Relaxed structures: V3Mo2

One point defect at a time was put into V3Mo2: V vacancy (next to 7 Mo and 7 V); V-on-Mo antisite. The perfect cell has 35 atoms. Its lattice was held, and the atoms relaxed.

A neutral V vacancy (next to 7 Mo and 7 V) in V3Mo2 (R-3m), 35-atom cell, relaxed in r2SCAN:
{"group": "R3", "cell": {"a": 11.232, "c": 13.567}, "sites": [["Mo", "3a", 0, 0, 0.401], ["Mo", "3a", 0, 0, 0.5988], ["Mo", "9b", 0.0477, 0.2385, 0.069], ["Mo", "9b", 0.0508, 0.2399, 0.2652], ["Mo", "9b", 0.1412, 0.714, 0.6001], ["Mo", "9b", 0.1496, 0.7109, 0.405], ["V", "3a", 0, 0, 0.2036], ["V", "3a", 0, 0, 0.9997], ["V", "9b", 0.0441, 0.2339, 0.8687], ["V", "9b", 0.0462, 0.2391, 0.6639], ["V", "9b", 0.0498, 0.2393, 0.4636], ["V", "9b", 0.1419, 0.7124, 0.2021], ["V", "9b", 0.1426, 0.7166, 0.7968], ["V", "9b", 0.1436, 0.7157, 0.9989]]}

A neutral V vacancy (next to 7 Mo and 7 V) in V3Mo2 (R-3m), 35-atom cell, relaxed in PBEsol:
{"group": "R3", "cell": {"a": 11.191, "c": 13.377}, "sites": [["Mo", "3a", 0, 0, 0.401], ["Mo", "3a", 0, 0, 0.5994], ["Mo", "9b", 0.0476, 0.2384, 0.0685], ["Mo", "9b", 0.0505, 0.2398, 0.2654], ["Mo", "9b", 0.1411, 0.7139, 0.6002], ["Mo", "9b", 0.1491, 0.7111, 0.4045], ["V", "3a", 0, 0, 0.2029], ["V", "3a", 0, 0, 0.999], ["V", "9b", 0.0443, 0.234, 0.8681], ["V", "9b", 0.0463, 0.2391, 0.6643], ["V", "9b", 0.0497, 0.2391, 0.4642], ["V", "9b", 0.1419, 0.7126, 0.2018], ["V", "9b", 0.1429, 0.7165, 0.7972], ["V", "9b", 0.1434, 0.7155, 0.9991]]}

A neutral V-on-Mo antisite in V3Mo2 (R-3m), 35-atom cell, relaxed in r2SCAN:
{"group": "R3", "cell": {"a": 11.232, "c": 13.567}, "sites": [["Mo", "3a", 0, 0, 0.4036], ["Mo", "9b", 0.0476, 0.238, 0.2651], ["Mo", "9b", 0.0478, 0.238, 0.0689], ["Mo", "9b", 0.1435, 0.7145, 0.5975], ["Mo", "9b", 0.1441, 0.7136, 0.4008], ["V", "3a", 0, 0, 0.2042], ["V", "3a", 0, 0, 0.5956], ["V", "3a", 0, 0, 0.7952], ["V", "3a", 0, 0, 0.9997], ["V", "9b", 0.0468, 0.238, 0.6661], ["V", "9b", 0.047, 0.2363, 0.4653], ["V", "9b", 0.0476, 0.2382, 0.8691], ["V", "9b", 0.1422, 0.7135, 0.2031], ["V", "9b", 0.1423, 0.7141, 0.0006], ["V", "9b", 0.1429, 0.7146, 0.7975]]}

A neutral V-on-Mo antisite in V3Mo2 (R-3m), 35-atom cell, relaxed in PBEsol:
{"group": "R3", "cell": {"a": 11.191, "c": 13.377}, "sites": [["Mo", "3a", 0, 0, 0.4033], ["Mo", "9b", 0.0478, 0.2382, 0.2653], ["Mo", "9b", 0.0479, 0.2381, 0.0685], ["Mo", "9b", 0.1434, 0.7146, 0.5979], ["Mo", "9b", 0.1441, 0.7136, 0.4006], ["V", "3a", 0, 0, 0.2037], ["V", "3a", 0, 0, 0.5964], ["V", "3a", 0, 0, 0.7958], ["V", "3a", 0, 0, 0.9998], ["V", "9b", 0.0467, 0.2376, 0.6661], ["V", "9b", 0.0471, 0.2364, 0.4655], ["V", "9b", 0.0475, 0.2382, 0.8688], ["V", "9b", 0.1423, 0.7141, 0.0005], ["V", "9b", 0.1424, 0.7134, 0.2026], ["V", "9b", 0.1429, 0.7147, 0.7978]]}
